Relaxed surfaces of MnGeRu2 (Fm-3m)

Miller indices refer to the conventional cell with roughly a = 6.0 Å. A slab's termination, or an adsorbate's site, needn't be the most stable one. Unless it was free, the lattice is the bulk crystal's, which may come from another functional.

A (110) slab (10 Ge, 10 Mn and 20 Ru atoms), relaxed in r2SCAN:
40
Lattice="7.3115 0 0 2.4372 6.8984 0 0 0 22.8626" pbc="T T F"
Mn 0 0 7.119
Mn 4.874 3.449 7.119
Ge 2.437 1.725 7.163
Ge 7.311 5.174 7.163
Ru 4.851 0.829 7.329
Ru 7.335 2.62 7.329
Ru 2.414 4.278 7.329
Ru 4.897 6.069 7.329
Mn 3.656 0 9.326
Ru 1.228 0.868 9.346
Ge 6.093 1.725 9.309
Ru 3.647 2.582 9.346
Mn 1.219 3.449 9.326
Ru 6.102 4.317 9.346
Ge 3.656 5.174 9.309
Ru 8.521 6.031 9.346
Mn 0 0 11.431
Ru 4.88 0.868 11.431
Ge 2.437 1.725 11.431
Ru 7.306 2.581 11.431
Mn 4.874 3.449 11.431
Ru 2.443 4.318 11.431
Ge 7.311 5.174 11.431
Ru 4.869 6.03 11.431
Mn 3.656 0 13.537
Ru 1.228 0.868 13.517
Ru 3.647 2.582 13.517
Mn 1.219 3.449 13.537
Ru 6.102 4.317 13.517
Ru 8.521 6.031 13.517
Ge 6.093 1.725 13.553
Ge 3.656 5.174 13.553
Ru 4.851 0.829 15.533
Ru 7.335 2.62 15.533
Ru 2.414 4.278 15.533
Ru 4.897 6.069 15.533
Mn 0 0 15.743
Ge 2.437 1.725 15.699
Mn 4.874 3.449 15.743
Ge 7.311 5.174 15.699

A (331) slab (16 Ge, 16 Mn and 32 Ru atoms), relaxed in r2SCAN:
64
Lattice="4.2213 0 0 0 18.4078 0 0 0 25.3801" pbc="T T F"
Ge 0 2.828 7.385
Ru 2.111 1.415 7.676
Ru 0 10.612 7.831
Mn 0 18.339 7.828
Mn 2.111 9.053 7.854
Ru 0 7.696 8.379
Ru 2.111 16.9 8.354
Ge 2.111 6.246 8.514
Ge 0 15.483 8.542
Ru 0 4.863 8.965
Ru 2.111 14.132 9.03
Mn 2.111 3.453 9.1
Mn 0 12.663 9.193
Ru 2.111 11.156 9.503
Ru 0 1.93 9.684
Ge 2.111 0.48 9.949
Ge 0 9.642 10.032
Ru 0 17.458 10.332
Ru 2.111 8.212 10.351
Mn 2.111 15.994 10.641
Mn 0 6.764 10.662
Ru 2.111 5.339 10.978
Ru 0 14.556 11.019
Ge 0 3.87 11.308
Ge 2.111 13.067 11.301
Ru 2.111 2.437 11.655
Ru 0 11.65 11.676
Mn 2.111 10.191 11.949
Mn 0 0.98 12.041
Ru 2.111 17.944 12.34
Ru 0 8.725 12.364
Ge 2.111 7.253 12.699
Ge 0 16.49 12.681
Ru 0 5.8 13.04
Ru 2.111 15.018 13.016
Mn 2.111 4.355 13.339
Mn 0 13.552 13.431
Ru 0 2.898 13.724
Ru 2.111 12.093 13.704
Ge 2.111 1.465 14.072
Ge 0 10.676 14.079
Ru 2.111 9.187 14.36
Ru 0 18.405 14.402
Mn 0 7.75 14.738
Mn 2.111 16.979 14.718
Ru 2.111 6.285 15.048
Ru 0 15.531 15.028
Ge 2.111 14.101 15.348
Ge 0 4.855 15.431
Ru 2.111 3.405 15.695
Ru 0 12.587 15.877
Mn 2.111 11.079 16.187
Mn 0 1.883 16.28
Ru 0 9.611 16.35
Ru 2.111 0.473 16.414
Ge 2.111 8.26 16.838
Ge 0 17.497 16.866
Ru 0 6.843 17.026
Ru 2.111 16.048 17.001
Ru 2.111 13.131 17.549
Mn 0 14.691 17.526
Mn 2.111 5.405 17.552
Ru 0 3.921 17.704
Ge 2.111 2.508 17.995

A (100) slab (8 Ge, 8 Mn and 16 Ru atoms), relaxed in r2SCAN with the first 16 atoms held:
32
Lattice="4.2213 0 0 0 8.4467 0 0 0 24.876" pbc="T T F"
Mn 0 0 10.196
Ge 2.111 2.112 10.196
Mn 0 4.223 10.196
Ge 2.111 6.335 10.196
Ru 0 2.119 11.682
Ru 2.111 4.213 11.695
Ru 0 6.343 11.682
Ru 2.111 8.437 11.695
Mn 2.111 2.11 13.181
Ge 0 4.221 13.181
Mn 2.111 6.333 13.181
Ge 0 8.445 13.181
Ru 2.111 0.006 14.668
Ru 0 2.1 14.68
Ru 2.111 4.229 14.668
Ru 0 6.323 14.68
Mn 2.111 2.132 7.143
Mn 2.111 6.355 7.143
Ge 0 4.22 7.321
Ge 0 8.444 7.321
Ru 2.111 0.015 8.669
Ru 0 2.105 8.71
Ru 2.111 4.238 8.669
Ru 0 6.328 8.71
Ge 2.111 2.119 16.186
Mn 0 4.217 16.205
Ge 2.111 6.342 16.186
Mn 0 8.44 16.205
Ru 2.111 0.007 17.498
Ru 0 2.103 17.489
Ru 2.111 4.23 17.498
Ru 0 6.327 17.489

A (111) slab (8 Ge, 8 Mn and 16 Ru atoms), relaxed in r2SCAN:
32
Lattice="4.2213 0 0 0 7.3115 0 0 0 28.2169" pbc="T T F"
Ge 2.111 6.129 7.393
Ru 2.111 3.755 8.235
Ru 0 7.257 8.181
Mn 2.111 1.233 8.84
Mn 0 4.885 8.886
Ru 0 2.431 9.794
Ru 2.111 6.096 9.897
Ge 0 0.018 10.666
Ge 2.111 3.636 10.701
Ru 2.111 1.209 11.536
Ru 0 4.88 11.508
Mn 0 2.442 12.349
Mn 2.111 6.093 12.422
Ru 0 0.007 13.243
Ru 2.111 3.653 13.262
Ge 2.111 1.22 14.112
Ge 0 4.873 14.105
Ru 0 2.44 14.954
Ru 2.111 6.086 14.973
Mn 0 0 15.795
Mn 2.111 3.651 15.868
Ru 2.111 1.213 16.709
Ru 0 4.884 16.681
Ge 0 2.457 17.516
Ge 2.111 6.075 17.551
Ru 0 7.309 18.32
Ru 2.111 3.662 18.423
Mn 2.111 1.208 19.33
Mn 0 4.859 19.377
Ru 0 2.337 19.982
Ru 2.111 6.148 20.036
Ge 0 7.275 20.824
